Relaxed structures from a DFT study of H at the coincidence interface of Al(111) with Ti-terminated TiN(111)

They can include metastable forms and reference structures, such as a clean host or a free molecule. Learned potentials proposed many of the starting structures, and made any amorphous part.

A slab (Al77HN36Ti48, net moment 7.2 μB), relaxed in r2SCAN with the first 37 atoms held:
162
Lattice="9.8873 2.4465 0 -7.0623 7.3394 0 0 0 34.39" pbc="T T F"
N 0.51 1.651 12.613
N 8.289 2.085 12.632
N -2.309 2.472 12.582
N 5.453 2.889 12.619
N 2.589 3.69 12.619
N -0.232 4.516 12.582
N -3.04 5.293 12.582
N 4.727 5.708 12.613
N -5.85 6.095 12.632
N 1.868 6.548 12.632
N -0.93 7.368 12.613
N -3.735 8.148 12.619
Ti 4.965 1.277 13.782
Ti 2.176 2.038 13.782
Ti -0.648 2.907 13.762
Ti 7.121 3.331 13.797
Ti -3.494 3.637 13.762
Ti 4.229 4.073 13.782
Ti 1.372 4.914 13.797
Ti -1.438 5.737 13.762
Ti -4.186 6.482 13.797
Ti 3.514 6.868 13.76
Ti -6.95 7.361 13.76
Ti 0.68 7.838 13.76
Al 3.79 2.463 16.039
Al 6.525 2.105 16.068
Al -1.913 2.465 16.087
Al 0.879 2.618 16.066
Al -0.423 4.862 16.087
Al 5.38 4.905 16.066
Al -3.244 4.954 16.087
Al 2.732 5.011 16.068
Al -1.952 7.204 16.066
Al -4.95 7.612 16.068
Al 9.144 2.447 16.217
Al 1.126 7.108 16.217
Al 3.923 7.62 16.217
Ti 0.024 0.018 6.502
Ti 4.966 1.242 6.5
Ti 2.143 2.056 6.5
Ti -0.683 2.871 6.501
Ti 7.084 3.28 6.501
Ti -3.51 3.687 6.501
Ti 4.259 4.094 6.5
Ti 1.435 4.91 6.502
Ti -1.39 5.727 6.501
Ti -4.214 6.543 6.502
Ti 3.553 6.948 6.503
Ti 0.728 7.766 6.502
N 1.672 0.423 7.646
N -1.152 1.24 7.643
N 6.615 1.65 7.645
N 3.789 2.463 7.647
N 0.965 3.279 7.644
N -1.861 4.094 7.642
N 5.907 4.501 7.644
N -4.687 4.908 7.643
N 3.08 5.317 7.646
N 0.257 6.135 7.643
N -2.567 6.949 7.644
N 2.377 8.172 7.644
Ti 3.318 0.832 8.865
Ti 0.497 1.647 8.862
Ti 8.265 2.056 8.864
Ti -2.329 2.462 8.86
Ti 5.438 2.871 8.865
Ti 2.612 3.687 8.865
Ti -0.212 4.505 8.861
Ti -3.04 5.316 8.86
Ti 4.729 5.723 8.862
Ti -5.863 6.13 8.864
Ti 1.904 6.543 8.864
Ti -0.92 7.359 8.862
N 0.029 0.014 10.134
N 4.968 1.244 10.135
N 2.145 2.052 10.135
N -0.679 2.871 10.125
N 7.089 3.282 10.131
N -3.511 3.683 10.125
N 4.256 4.093 10.135
N 1.431 4.912 10.131
N -1.392 5.729 10.125
N -4.214 6.535 10.131
N 3.549 6.945 10.134
N 0.728 7.77 10.134
Ti -1.146 1.236 11.402
Ti 6.62 1.66 11.4
Ti 3.79 2.462 11.402
Ti 0.968 3.274 11.398
Ti -1.86 4.093 11.385
Ti 5.904 4.5 11.397
Ti -4.693 4.904 11.402
Ti 3.07 5.315 11.4
Ti 0.258 6.141 11.402
Ti -2.565 6.952 11.397
Ti -5.383 7.752 11.401
Ti 2.377 8.171 11.407
Al 5.177 1.634 18.417
Al -0.469 1.655 18.429
Al 2.368 1.674 18.415
Al -1.864 4.098 18.416
Al 0.987 4.1 18.404
Al 3.806 4.094 18.42
Al 6.6 4.075 18.412
Al -0.443 6.53 18.422
Al -3.293 6.559 18.403
Al 5.208 6.562 18.43
Al 2.424 6.537 18.482
Al -6.115 6.589 18.483
Al 0.932 8.957 18.486
Al 0.948 0.858 20.747
Al -0.465 3.297 20.716
Al 2.36 3.294 20.735
Al 5.184 3.284 20.731
Al 8.001 3.295 20.733
Al -4.69 5.737 20.729
Al -1.883 5.739 20.711
Al 0.948 5.731 20.735
Al 6.607 5.731 20.706
Al -3.296 8.187 20.728
Al -0.481 8.176 20.748
Al 3.793 5.73 20.752
Al 2.369 8.182 20.762
Al 0.923 2.492 23.044
Al 3.755 2.498 23.045
Al 9.414 2.496 23.04
Al -3.298 4.933 23.039
Al -0.492 4.932 23.049
Al 2.342 4.938 23.044
Al 5.173 4.933 23.04
Al -4.713 7.383 23.047
Al -1.892 7.381 23.046
Al 0.937 7.386 23.038
Al 3.774 7.372 23.046
Al -1.888 2.488 23.055
Al 6.583 2.508 23.053
Al 2.339 1.688 25.324
Al 5.167 1.69 25.334
Al 0.935 4.143 25.324
Al 3.771 4.134 25.334
Al -6.129 6.569 25.334
Al -3.307 6.575 25.337
Al -0.486 6.563 25.336
Al 2.361 6.576 25.336
Al 0.923 9.003 25.327
Al -0.487 1.688 25.386
Al -1.915 4.118 25.382
Al 6.591 4.155 25.385
Al 5.197 6.562 25.366
Al 0.971 0.839 27.628
Al 5.152 3.316 27.643
Al -4.719 5.748 27.649
Al -1.899 5.771 27.646
Al 3.775 5.767 27.647
Al -3.309 8.231 27.65
Al -0.488 3.349 27.665
Al 2.305 3.313 27.653
Al 7.957 3.319 27.666
Al 0.98 5.78 27.656
Al -0.502 8.175 27.655
Al 2.3 8.26 27.665
H -1.644 2.368 28.584

A slab (Al76HN36Ti48, net moment 7.2 μB), relaxed in r2SCAN with the first 37 atoms held:
161
Lattice="9.8873 2.4465 0 -7.0623 7.3394 0 0 0 34.39" pbc="T T F"
N 0.51 1.651 12.613
N 8.289 2.085 12.632
N -2.309 2.472 12.582
N 5.453 2.889 12.619
N 2.589 3.69 12.619
N -0.232 4.516 12.582
N -3.04 5.293 12.582
N 4.727 5.708 12.613
N -5.85 6.095 12.632
N 1.868 6.548 12.632
N -0.93 7.368 12.613
N -3.735 8.148 12.619
Ti 4.965 1.277 13.782
Ti 2.176 2.038 13.782
Ti -0.648 2.907 13.762
Ti 7.121 3.331 13.797
Ti -3.494 3.637 13.762
Ti 4.229 4.073 13.782
Ti 1.372 4.914 13.797
Ti -1.438 5.737 13.762
Ti -4.186 6.482 13.797
Ti 3.514 6.868 13.76
Ti -6.95 7.361 13.76
Ti 0.68 7.838 13.76
Al 3.79 2.463 16.039
Al 6.525 2.105 16.068
Al -1.913 2.465 16.087
Al 0.879 2.618 16.066
Al -0.423 4.862 16.087
Al 5.38 4.905 16.066
Al -3.244 4.954 16.087
Al 2.732 5.011 16.068
Al -1.952 7.204 16.066
Al -4.95 7.612 16.068
Al 9.144 2.447 16.217
Al 1.126 7.108 16.217
Al 3.923 7.62 16.217
Ti 0.024 0.018 6.502
Ti 4.967 1.243 6.5
Ti 2.143 2.056 6.5
Ti -0.682 2.872 6.501
Ti 7.084 3.28 6.501
Ti -3.509 3.687 6.501
Ti 4.259 4.094 6.5
Ti 1.436 4.91 6.501
Ti -1.389 5.728 6.501
Ti -4.213 6.543 6.501
Ti 3.554 6.949 6.502
Ti 0.729 7.766 6.502
N 1.673 0.423 7.645
N -1.152 1.24 7.643
N 6.616 1.65 7.645
N 3.79 2.464 7.646
N 0.966 3.279 7.644
N -1.86 4.095 7.641
N 5.908 4.502 7.644
N -4.686 4.908 7.643
N 3.081 5.317 7.645
N 0.258 6.135 7.643
N -2.566 6.949 7.644
N 2.377 8.172 7.644
Ti 3.319 0.832 8.864
Ti 0.497 1.647 8.862
Ti 8.266 2.056 8.863
Ti -2.329 2.462 8.86
Ti 5.438 2.871 8.864
Ti 2.613 3.687 8.864
Ti -0.212 4.505 8.86
Ti -3.04 5.316 8.86
Ti 4.729 5.723 8.862
Ti -5.863 6.13 8.863
Ti 1.904 6.543 8.864
Ti -0.919 7.359 8.862
N 0.029 0.014 10.134
N 4.968 1.244 10.135
N 2.146 2.052 10.135
N -0.678 2.871 10.124
N 7.09 3.282 10.13
N -3.51 3.683 10.124
N 4.256 4.093 10.135
N 1.431 4.912 10.13
N -1.391 5.729 10.124
N -4.214 6.536 10.131
N 3.549 6.945 10.134
N 0.729 7.77 10.134
Ti -1.146 1.236 11.402
Ti 6.621 1.66 11.4
Ti 3.79 2.462 11.402
Ti 0.968 3.275 11.397
Ti -1.86 4.093 11.385
Ti 5.904 4.5 11.397
Ti -4.693 4.903 11.403
Ti 3.07 5.315 11.4
Ti 0.258 6.141 11.402
Ti -2.565 6.952 11.397
Ti -5.383 7.752 11.4
Ti 2.377 8.171 11.407
Al -0.464 1.643 18.43
Al 5.188 1.628 18.42
Al 2.38 1.671 18.417
Al -1.858 4.094 18.415
Al 1.001 4.095 18.401
Al 3.819 4.091 18.42
Al 6.604 4.072 18.407
Al -0.437 6.522 18.427
Al -3.287 6.56 18.411
Al 5.213 6.561 18.43
Al 2.431 6.533 18.476
Al -6.11 6.589 18.48
Al 0.933 8.949 18.48
Al -0.443 3.274 20.696
Al 2.389 3.285 20.732
Al 5.198 3.285 20.734
Al 8.01 3.272 20.73
Al -4.674 5.741 20.744
Al -1.874 5.732 20.709
Al 0.965 5.723 20.718
Al 6.612 5.727 20.713
Al -3.285 8.183 20.738
Al 2.379 8.174 20.75
Al 0.974 0.841 20.756
Al 3.807 5.731 20.754
Al -0.477 8.174 20.757
Al -1.869 2.468 23.004
Al 0.974 2.466 23.016
Al 9.439 2.475 23.025
Al -0.468 4.915 22.967
Al 2.382 4.917 23.036
Al 0.956 7.364 23.028
Al 3.786 2.478 23.068
Al 6.582 2.484 23.069
Al -3.286 4.943 23.08
Al 5.204 4.926 23.06
Al -4.686 7.359 23.12
Al -1.899 7.391 23.059
Al 3.786 7.37 23.076
Al -0.498 6.514 25.248
Al -0.424 1.666 25.269
Al -1.854 4.087 25.3
Al 0.935 4.116 25.258
Al 2.355 6.55 25.346
Al 0.901 8.978 25.305
Al 2.407 1.669 25.399
Al 3.781 4.083 25.358
Al 6.626 4.125 25.354
Al 5.18 6.539 25.395
Al -6.165 6.596 25.435
Al 5.172 1.609 25.509
Al -3.313 6.522 25.553
Al -1.505 2.279 27.639
Al 2.209 3.707 27.617
Al -0.249 5.003 27.584
Al -0.295 7.713 27.622
Al 1.131 1.201 27.724
Al -3.011 4.557 27.683
Al 6.249 2.976 27.775
Al 4.639 5.178 27.754
Al 1.88 9.286 27.766
Al -5.382 5.72 27.856
Al 2.234 6.542 28.038
H -5.039 7.299 28.633

A slab (Al76N36Ti48, net moment 7.2 μB), relaxed in r2SCAN with the first 37 atoms held:
160
Lattice="9.8873 2.4465 0 -7.0623 7.3394 0 0 0 34.39" pbc="T T F"
N 0.51 1.651 12.613
N 8.289 2.085 12.632
N -2.309 2.472 12.582
N 5.453 2.889 12.619
N 2.589 3.69 12.619
N -0.232 4.516 12.582
N -3.04 5.293 12.582
N 4.727 5.708 12.613
N -5.85 6.095 12.632
N 1.868 6.548 12.632
N -0.93 7.368 12.613
N -3.735 8.148 12.619
Ti 4.965 1.277 13.782
Ti 2.176 2.038 13.782
Ti -0.648 2.907 13.762
Ti 7.121 3.331 13.797
Ti -3.494 3.637 13.762
Ti 4.229 4.073 13.782
Ti 1.372 4.914 13.797
Ti -1.438 5.737 13.762
Ti -4.186 6.482 13.797
Ti 3.514 6.868 13.76
Ti -6.95 7.361 13.76
Ti 0.68 7.838 13.76
Al 3.79 2.463 16.039
Al 6.525 2.105 16.068
Al -1.913 2.465 16.087
Al 0.879 2.618 16.066
Al -0.423 4.862 16.087
Al 5.38 4.905 16.066
Al -3.244 4.954 16.087
Al 2.732 5.011 16.068
Al -1.952 7.204 16.066
Al -4.95 7.612 16.068
Al 9.144 2.447 16.217
Al 1.126 7.108 16.217
Al 3.923 7.62 16.217
Ti 0.024 0.018 6.501
Ti 4.966 1.243 6.499
Ti 2.143 2.056 6.499
Ti -0.682 2.872 6.5
Ti 7.084 3.28 6.5
Ti -3.509 3.687 6.5
Ti 4.259 4.095 6.499
Ti 1.436 4.91 6.5
Ti -1.39 5.728 6.5
Ti -4.214 6.543 6.5
Ti 3.553 6.949 6.501
Ti 0.728 7.766 6.501
N 1.672 0.423 7.645
N -1.152 1.24 7.642
N 6.616 1.65 7.645
N 3.79 2.464 7.646
N 0.965 3.279 7.644
N -1.86 4.095 7.641
N 5.908 4.502 7.644
N -4.687 4.908 7.643
N 3.081 5.317 7.645
N 0.258 6.135 7.643
N -2.567 6.949 7.644
N 2.377 8.172 7.644
Ti 3.319 0.832 8.864
Ti 0.497 1.647 8.861
Ti 8.266 2.057 8.863
Ti -2.329 2.462 8.86
Ti 5.438 2.871 8.864
Ti 2.612 3.687 8.864
Ti -0.212 4.505 8.86
Ti -3.04 5.316 8.86
Ti 4.729 5.723 8.862
Ti -5.863 6.13 8.863
Ti 1.904 6.543 8.863
Ti -0.92 7.359 8.862
N 0.029 0.014 10.134
N 4.968 1.244 10.134
N 2.145 2.052 10.135
N -0.679 2.871 10.124
N 7.089 3.282 10.13
N -3.51 3.683 10.124
N 4.256 4.093 10.135
N 1.431 4.912 10.13
N -1.391 5.729 10.124
N -4.214 6.536 10.131
N 3.549 6.945 10.134
N 0.729 7.77 10.134
Ti -1.146 1.236 11.402
Ti 6.621 1.66 11.4
Ti 3.79 2.462 11.402
Ti 0.968 3.274 11.397
Ti -1.86 4.093 11.385
Ti 5.904 4.5 11.397
Ti -4.693 4.903 11.402
Ti 3.07 5.315 11.4
Ti 0.258 6.141 11.402
Ti -2.565 6.952 11.397
Ti -5.384 7.752 11.4
Ti 2.377 8.171 11.406
Al -0.463 1.643 18.426
Al 5.188 1.629 18.42
Al 2.379 1.672 18.418
Al -1.857 4.094 18.416
Al 1.002 4.093 18.399
Al 3.819 4.088 18.423
Al 6.605 4.07 18.411
Al -0.438 6.523 18.428
Al -3.287 6.561 18.411
Al 5.213 6.56 18.428
Al 2.431 6.533 18.475
Al -6.111 6.591 18.482
Al 0.934 8.949 18.481
Al -0.441 3.274 20.696
Al 2.389 3.282 20.732
Al 5.202 3.283 20.736
Al 8.014 3.275 20.727
Al -4.674 5.737 20.743
Al -1.872 5.73 20.709
Al 0.966 5.723 20.722
Al 6.615 5.727 20.713
Al -3.28 8.183 20.734
Al 0.974 0.841 20.758
Al 3.809 5.727 20.75
Al -0.474 8.172 20.757
Al 2.382 8.173 20.752
Al -1.867 2.473 23.005
Al 0.979 2.466 23.024
Al 9.437 2.48 23.033
Al -0.465 4.913 22.973
Al 2.381 4.915 23.039
Al 0.952 7.364 23.028
Al 3.793 2.477 23.066
Al 6.589 2.477 23.074
Al -3.288 4.94 23.078
Al 5.204 4.923 23.057
Al -4.679 7.361 23.095
Al -1.896 7.381 23.053
Al 3.786 7.368 23.069
Al -0.488 6.522 25.249
Al -0.41 1.658 25.293
Al -1.847 4.086 25.312
Al 0.939 4.117 25.264
Al 2.368 6.549 25.342
Al 0.912 8.976 25.329
Al 2.417 1.67 25.384
Al 3.797 4.094 25.375
Al 6.644 4.12 25.351
Al -6.157 6.591 25.38
Al 5.193 6.553 25.402
Al 5.172 1.614 25.495
Al -3.307 6.536 25.535
Al -1.576 2.296 27.632
Al 2.21 3.726 27.629
Al -0.251 5.014 27.589
Al -0.333 7.736 27.627
Al 1.075 1.217 27.67
Al -3.012 4.649 27.697
Al 6.196 2.991 27.774
Al 4.626 5.222 27.77
Al -5.448 5.677 27.805
Al 1.877 9.292 27.829
Al 2.168 6.533 28.029

A slab (Al77N36Ti48, net moment 7.2 μB), relaxed in r2SCAN with the first 37 atoms held:
161
Lattice="9.8873 2.4465 0 -7.0623 7.3394 0 0 0 34.39" pbc="T T F"
N 0.51 1.651 12.613
N 8.289 2.085 12.632
N -2.309 2.472 12.582
N 5.453 2.889 12.619
N 2.589 3.69 12.619
N -0.232 4.516 12.582
N -3.04 5.293 12.582
N 4.727 5.708 12.613
N -5.85 6.095 12.632
N 1.868 6.548 12.632
N -0.93 7.368 12.613
N -3.735 8.148 12.619
Ti 4.965 1.277 13.782
Ti 2.176 2.038 13.782
Ti -0.648 2.907 13.762
Ti 7.121 3.331 13.797
Ti -3.494 3.637 13.762
Ti 4.229 4.073 13.782
Ti 1.372 4.914 13.797
Ti -1.438 5.737 13.762
Ti -4.186 6.482 13.797
Ti 3.514 6.868 13.76
Ti -6.95 7.361 13.76
Ti 0.68 7.838 13.76
Al 3.79 2.463 16.039
Al 6.525 2.105 16.068
Al -1.913 2.465 16.087
Al 0.879 2.618 16.066
Al -0.423 4.862 16.087
Al 5.38 4.905 16.066
Al -3.244 4.954 16.087
Al 2.732 5.011 16.068
Al -1.952 7.204 16.066
Al -4.95 7.612 16.068
Al 9.144 2.447 16.217
Al 1.126 7.108 16.217
Al 3.923 7.62 16.217
Ti 0.024 0.018 6.502
Ti 4.966 1.243 6.5
Ti 2.143 2.056 6.5
Ti -0.682 2.871 6.501
Ti 7.084 3.28 6.501
Ti -3.509 3.687 6.501
Ti 4.259 4.094 6.5
Ti 1.436 4.91 6.501
Ti -1.39 5.728 6.501
Ti -4.214 6.543 6.502
Ti 3.553 6.948 6.503
Ti 0.728 7.766 6.502
N 1.673 0.423 7.645
N -1.152 1.24 7.643
N 6.616 1.65 7.645
N 3.79 2.463 7.647
N 0.965 3.279 7.644
N -1.86 4.094 7.641
N 5.908 4.502 7.644
N -4.687 4.908 7.643
N 3.081 5.317 7.645
N 0.258 6.135 7.643
N -2.567 6.949 7.644
N 2.377 8.172 7.644
Ti 3.319 0.832 8.865
Ti 0.497 1.647 8.862
Ti 8.265 2.056 8.864
Ti -2.329 2.462 8.86
Ti 5.438 2.871 8.864
Ti 2.612 3.687 8.865
Ti -0.212 4.505 8.86
Ti -3.04 5.316 8.86
Ti 4.729 5.723 8.862
Ti -5.863 6.13 8.864
Ti 1.904 6.543 8.864
Ti -0.919 7.359 8.862
N 0.029 0.014 10.134
N 4.968 1.244 10.135
N 2.145 2.052 10.135
N -0.679 2.871 10.125
N 7.089 3.282 10.13
N -3.511 3.683 10.125
N 4.256 4.093 10.135
N 1.431 4.912 10.131
N -1.391 5.729 10.125
N -4.214 6.536 10.131
N 3.549 6.945 10.134
N 0.729 7.77 10.134
Ti -1.145 1.236 11.402
Ti 6.62 1.66 11.4
Ti 3.79 2.462 11.402
Ti 0.968 3.274 11.397
Ti -1.86 4.094 11.385
Ti 5.904 4.5 11.397
Ti -4.693 4.904 11.402
Ti 3.07 5.315 11.4
Ti 0.258 6.141 11.402
Ti -2.565 6.953 11.397
Ti -5.383 7.753 11.4
Ti 2.377 8.171 11.407
Al 5.183 1.633 18.419
Al -0.466 1.65 18.425
Al 2.373 1.674 18.418
Al -1.862 4.097 18.412
Al 0.995 4.099 18.401
Al 3.813 4.09 18.422
Al 6.601 4.07 18.409
Al -0.439 6.525 18.422
Al -3.292 6.565 18.401
Al 5.21 6.558 18.425
Al 2.429 6.534 18.477
Al -6.117 6.593 18.478
Al 0.93 8.954 18.479
Al 0.957 0.857 20.748
Al -0.446 3.292 20.699
Al 2.379 3.291 20.737
Al 5.192 3.282 20.737
Al 8.009 3.286 20.724
Al -4.687 5.746 20.72
Al -1.876 5.738 20.696
Al 0.962 5.727 20.725
Al 3.797 5.727 20.75
Al 6.608 5.727 20.699
Al -3.286 8.189 20.734
Al -0.47 8.171 20.746
Al 2.371 8.181 20.751
Al -1.867 2.485 22.993
Al 0.954 2.485 23.048
Al 9.421 2.49 23.045
Al -3.295 4.929 22.994
Al -0.469 4.937 22.993
Al 5.176 4.924 23.047
Al -1.885 7.386 23.042
Al 0.948 7.374 23.041
Al 3.773 7.381 23.045
Al 3.768 2.484 23.078
Al 6.587 2.482 23.062
Al 2.367 4.928 23.065
Al -4.706 7.391 23.068
Al -0.455 1.669 25.331
Al -1.885 4.124 25.284
Al 0.896 4.147 25.289
Al 6.639 4.147 25.285
Al -3.297 6.523 25.29
Al -0.472 6.592 25.331
Al 5.165 6.559 25.332
Al 2.366 1.695 25.441
Al 5.158 1.684 25.435
Al 3.773 4.101 25.443
Al -6.134 6.609 25.362
Al 2.395 6.56 25.357
Al 0.918 8.982 25.355
Al -1.785 2.495 27.597
Al -3.354 4.847 27.604
Al -0.538 5.039 27.601
Al 5.832 3.321 27.71
Al 1.997 3.887 27.716
Al -3.629 7.619 27.718
Al 0.892 1.357 27.755
Al 4.206 5.548 27.758
Al -0.887 7.923 27.75
Al 8.508 2.21 27.918
Al 1.627 6.755 27.914
Al 3.967 8.311 27.925

A slab (Al77HN36Ti48, net moment 7.2 μB), relaxed in r2SCAN with the first 37 atoms held:
162
Lattice="9.8873 2.4465 0 -7.0623 7.3394 0 0 0 34.39" pbc="T T F"
N 0.51 1.651 12.613
N 8.289 2.085 12.632
N -2.309 2.472 12.582
N 5.453 2.889 12.619
N 2.589 3.69 12.619
N -0.232 4.516 12.582
N -3.04 5.293 12.582
N 4.727 5.708 12.613
N -5.85 6.095 12.632
N 1.868 6.548 12.632
N -0.93 7.368 12.613
N -3.735 8.148 12.619
Ti 4.965 1.277 13.782
Ti 2.176 2.038 13.782
Ti -0.648 2.907 13.762
Ti 7.121 3.331 13.797
Ti -3.494 3.637 13.762
Ti 4.229 4.073 13.782
Ti 1.372 4.914 13.797
Ti -1.438 5.737 13.762
Ti -4.186 6.482 13.797
Ti 3.514 6.868 13.76
Ti -6.95 7.361 13.76
Ti 0.68 7.838 13.76
Al 3.79 2.463 16.039
Al 6.525 2.105 16.068
Al -1.913 2.465 16.087
Al 0.879 2.618 16.066
Al -0.423 4.862 16.087
Al 5.38 4.905 16.066
Al -3.244 4.954 16.087
Al 2.732 5.011 16.068
Al -1.952 7.204 16.066
Al -4.95 7.612 16.068
Al 9.144 2.447 16.217
Al 1.126 7.108 16.217
Al 3.923 7.62 16.217
Ti 0.024 0.018 6.503
Ti 4.966 1.243 6.501
Ti 2.143 2.056 6.501
Ti -0.682 2.871 6.502
Ti 7.084 3.28 6.502
Ti -3.51 3.687 6.502
Ti 4.259 4.094 6.501
Ti 1.435 4.91 6.502
Ti -1.39 5.728 6.502
Ti -4.214 6.543 6.503
Ti 3.553 6.948 6.504
Ti 0.728 7.766 6.503
N 1.672 0.423 7.646
N -1.152 1.24 7.644
N 6.615 1.65 7.646
N 3.789 2.463 7.648
N 0.965 3.279 7.645
N -1.86 4.094 7.642
N 5.908 4.502 7.645
N -4.687 4.908 7.644
N 3.08 5.317 7.646
N 0.258 6.135 7.644
N -2.567 6.949 7.645
N 2.377 8.172 7.645
Ti 3.318 0.832 8.866
Ti 0.497 1.647 8.863
Ti 8.265 2.056 8.864
Ti -2.329 2.462 8.861
Ti 5.438 2.871 8.866
Ti 2.612 3.687 8.865
Ti -0.212 4.505 8.861
Ti -3.04 5.316 8.861
Ti 4.729 5.723 8.863
Ti -5.863 6.13 8.864
Ti 1.904 6.543 8.864
Ti -0.92 7.359 8.863
N 0.029 0.014 10.134
N 4.968 1.244 10.135
N 2.145 2.052 10.136
N -0.679 2.871 10.125
N 7.09 3.282 10.131
N -3.511 3.683 10.125
N 4.256 4.093 10.135
N 1.431 4.912 10.131
N -1.391 5.729 10.125
N -4.214 6.535 10.131
N 3.549 6.945 10.135
N 0.729 7.77 10.134
Ti -1.146 1.236 11.403
Ti 6.62 1.66 11.401
Ti 3.79 2.463 11.402
Ti 0.968 3.274 11.398
Ti -1.861 4.093 11.385
Ti 5.903 4.5 11.397
Ti -4.692 4.903 11.403
Ti 3.07 5.315 11.401
Ti 0.258 6.141 11.402
Ti -2.565 6.952 11.398
Ti -5.384 7.752 11.401
Ti 2.377 8.171 11.407
Al -0.461 1.645 18.428
Al 5.184 1.631 18.416
Al 2.374 1.668 18.418
Al -1.859 4.092 18.418
Al 0.994 4.095 18.407
Al 3.81 4.085 18.422
Al 6.604 4.07 18.407
Al -0.438 6.52 18.427
Al -3.289 6.556 18.404
Al 5.212 6.552 18.424
Al 2.428 6.531 18.481
Al -6.109 6.588 18.484
Al 0.933 8.949 18.482
Al 0.954 0.854 20.749
Al -0.449 3.289 20.709
Al 2.37 3.289 20.739
Al 5.188 3.278 20.732
Al 8.012 3.283 20.727
Al -4.681 5.732 20.728
Al -1.871 5.725 20.71
Al 0.954 5.727 20.737
Al 3.794 5.722 20.749
Al 6.614 5.724 20.71
Al -3.286 8.18 20.729
Al -0.472 8.166 20.745
Al 2.369 8.175 20.759
Al -1.88 2.479 23.034
Al 3.758 2.48 23.045
Al 6.593 2.49 23.041
Al -3.282 4.917 23.041
Al -0.468 4.926 23.036
Al 5.183 4.927 23.042
Al -4.7 7.376 23.041
Al -1.883 7.372 23.042
Al 0.946 7.368 23.044
Al 3.779 7.374 23.036
Al 0.943 2.481 23.058
Al 9.423 2.497 23.05
Al 2.344 4.919 23.053
Al 5.18 1.67 25.32
Al 3.782 4.126 25.322
Al 6.611 4.126 25.333
Al -6.129 6.542 25.325
Al 2.362 6.549 25.336
Al -3.295 6.552 25.331
Al -0.468 6.562 25.334
Al 5.203 6.561 25.337
Al 0.944 9.02 25.331
Al -0.467 1.701 25.384
Al 2.347 1.672 25.382
Al -1.859 4.112 25.363
Al 0.919 4.106 25.381
Al 7.987 3.293 27.639
Al 0.944 5.76 27.647
Al 6.609 5.755 27.649
Al -3.251 8.158 27.618
Al 0.904 0.855 27.657
Al 2.355 3.333 27.657
Al 5.146 3.297 27.659
Al -1.871 5.728 27.65
Al -4.752 5.799 27.659
Al 3.818 5.761 27.657
Al -0.473 8.213 27.653
Al 2.338 8.159 27.661
H 1.194 2.344 28.574
